Relaxed structures: P4/nmm CaHCl(001) on Fd-3m Si(100)

1 cell of CaHCl(001) on 1 of Si(100), with [010] along [011]; the film is strained by +0.9% and +0.9% in the plane and −1.0% along its normal. The learned potential PET-MAD placed the film on the substrate, for up to three pairs of terminations. DFT then relaxed up to 6 Å on each side of the interface, with the rest of the substrate held and the rest of the film rigid, and the same atoms of each slab alone.

The interface (6 Ca, 6 Cl, 8 H and 17 Si atoms), relaxed in r2SCAN+rVV10:
37
Lattice="3.8403 0 0 0 3.8403 0 0 0 57.6" pbc="T T F"
H 1.923 1.659 6.978
H 1.915 3.691 8.128
Si 1.92 2.223 8.352
Si 3.839 1.895 9.643
Si 0 3.818 10.999
Si 1.92 0.002 12.356
Si 1.92 1.92 13.71
Si 0 1.92 15.068
Si 0 0 16.426
Si 1.92 0 17.783
Si 1.92 1.92 19.141
Si 0 1.92 20.499
Si 0 0 21.857
Si 1.92 0 23.214
Si 1.92 1.92 24.572
Si 3.837 1.921 25.942
Si 0.014 0.001 27.307
Si 1.933 0.002 28.679
Si 1.46 1.922 29.921
Cl 3.038 0.002 32.414
Ca 1.131 1.921 33.497
H 1.122 0.001 34.789
H 3.055 1.922 34.791
Ca 3.053 0.001 36.091
Cl 1.149 1.921 37.137
Cl 3.071 0.003 39.152
Ca 1.151 1.923 40.201
H 1.148 0.005 41.513
H 3.072 1.92 41.512
Ca 3.069 0.001 42.825
Cl 1.149 1.921 43.874
Cl 3.071 0.003 45.889
Ca 1.143 1.925 46.934
H 1.145 0.007 48.238
H 3.065 1.923 48.238
Ca 3.067 0.006 49.534
Cl 1.146 1.931 50.674

The strained slab of P4/nmm CaHCl(001) alone (6 Ca, 6 Cl and 6 H atoms), relaxed in r2SCAN+rVV10:
18
Lattice="3.8403 0 0 0 3.8403 0 0 0 32" pbc="T T F"
Cl 3.484 3.834 6.837
Ca 1.565 1.912 7.976
H 3.483 1.911 9.274
H 1.564 3.831 9.274
Ca 3.485 3.831 10.579
Cl 1.564 1.909 11.626
Cl 3.486 3.831 13.641
Ca 1.566 1.91 14.69
H 3.487 1.907 16.001
H 1.563 3.832 16.002
Ca 3.485 3.829 17.314
Cl 1.564 1.909 18.363
Cl 3.486 3.831 20.378
Ca 1.558 1.912 21.423
H 3.48 1.911 22.727
H 1.56 3.835 22.727
Ca 3.482 3.834 24.023
Cl 1.561 1.918 25.163
